Relaxed surfaces of MoPd3 (Pmmn)

Miller indices refer to the conventional cell with roughly a = 4.5 Å, b = 5.4 Å, c = 4.8 Å. A slab's termination, or an adsorbate's site, needn't be the most stable one. Unless it was free, the lattice is the bulk crystal's, which may come from another functional.

A (001) slab (6 Mo and 18 Pd atoms), relaxed in r2SCAN:
24
Lattice="4.5485 0 0 0 5.4039 0 0 0 27.4857" pbc="T T F"
Pd 1.137 0.016 7.4
Pd 1.137 2.686 7.4
Pd 3.411 4.053 8.113
Mo 3.411 1.351 8.205
Pd 1.137 1.351 9.733
Mo 1.137 4.053 9.663
Pd 3.411 2.704 10.529
Pd 3.411 5.402 10.529
Pd 1.137 2.704 12.133
Pd 1.137 5.402 12.133
Mo 3.411 1.351 12.976
Pd 3.411 4.053 12.998
Pd 1.137 1.351 14.488
Mo 1.137 4.053 14.51
Pd 3.411 0.002 15.353
Pd 3.411 2.7 15.353
Pd 1.137 0.002 16.957
Pd 1.137 2.7 16.957
Mo 3.411 1.351 17.823
Pd 3.411 4.053 17.753
Mo 1.137 4.053 19.281
Pd 1.137 1.351 19.373
Pd 3.411 2.718 20.085
Pd 3.411 5.388 20.085

A (100) slab (6 Mo and 18 Pd atoms), relaxed in r2SCAN:
24
Lattice="4.8232 0 0 0 5.4039 0 0 0 25.9511" pbc="T T F"
Pd 4.035 1.351 7.288
Pd 1.586 2.709 7.303
Pd 1.586 5.397 7.303
Mo 4.07 4.053 7.471
Mo 0.757 1.351 9.491
Pd 3.19 0.007 9.581
Pd 3.19 2.695 9.581
Pd 0.725 4.053 9.603
Pd 1.635 0.002 11.838
Pd 4.101 1.351 11.842
Pd 1.635 2.7 11.838
Mo 4.056 4.053 11.847
Mo 0.768 1.351 14.104
Pd 3.188 2.704 14.113
Pd 0.722 4.053 14.109
Pd 3.188 5.402 14.113
Pd 4.098 1.351 16.348
Pd 1.633 2.709 16.37
Pd 1.633 5.397 16.37
Mo 4.067 4.053 16.46
Mo 0.753 1.351 18.48
Pd 3.237 0.007 18.648
Pd 3.237 2.695 18.648
Pd 0.788 4.053 18.663

A (021) slab (10 Mo and 30 Pd atoms), relaxed in r2SCAN:
40
Lattice="4.5485 0 0 0 11.0569 0 0 0 24.775" pbc="T T F"
Pd 3.411 1.39 7.315
Pd 3.411 4.093 7.394
Pd 3.411 9.593 7.362
Mo 3.411 6.828 7.569
Pd 1.137 5.476 7.961
Pd 1.137 8.164 7.963
Pd 1.137 11.027 7.982
Mo 1.137 2.658 8.112
Mo 3.411 0.024 9.565
Pd 3.411 2.751 9.71
Pd 3.411 5.555 9.735
Pd 3.411 8.293 9.699
Mo 1.137 6.899 10.34
Pd 1.137 1.322 10.354
Pd 1.137 4.127 10.4
Pd 1.137 9.671 10.387
Pd 3.411 1.411 12.022
Mo 3.411 4.198 12.041
Pd 3.411 9.77 12.04
Pd 3.411 6.948 12.052
Mo 1.137 0.01 12.734
Pd 1.137 5.495 12.735
Pd 1.137 8.317 12.723
Pd 1.137 2.797 12.753
Pd 3.411 0.081 14.375
Pd 3.411 2.886 14.421
Pd 3.411 5.594 14.388
Mo 3.411 8.366 14.435
Pd 1.137 9.71 15.04
Pd 1.137 1.457 15.065
Pd 1.137 6.972 15.076
Mo 1.137 4.184 15.21
Mo 3.411 1.55 16.663
Pd 3.411 4.238 16.793
Pd 3.411 7.101 16.812
Pd 3.411 9.789 16.814
Mo 1.137 8.437 17.206
Pd 1.137 0.114 17.381
Pd 1.137 5.671 17.413
Pd 1.137 2.818 17.46

A (011) slab (6 Mo and 18 Pd atoms), relaxed in r2SCAN:
24
Lattice="4.5485 0 0 0 7.2433 0 0 0 24.6698" pbc="T T F"
Pd 3.411 2.582 7.361
Pd 1.137 1.025 7.563
Pd 3.411 5.149 8.204
Mo 1.137 3.538 8.505
Mo 3.411 0.51 9.014
Pd 1.137 6.192 9.263
Pd 3.411 3.115 10.015
Pd 1.137 1.518 10.197
Pd 3.411 5.768 10.894
Pd 1.137 4.178 11.129
Pd 3.411 1.074 11.748
Mo 1.137 6.749 12.002
Mo 3.411 3.706 12.668
Pd 1.137 2.138 12.922
Pd 3.411 6.277 13.541
Pd 1.137 4.687 13.776
Pd 3.411 1.693 14.472
Pd 1.137 0.097 14.654
Pd 3.411 4.263 15.407
Mo 1.137 2.702 15.656
Mo 3.411 6.917 16.165
Pd 1.137 5.306 16.466
Pd 3.411 2.187 17.106
Pd 1.137 0.63 17.309
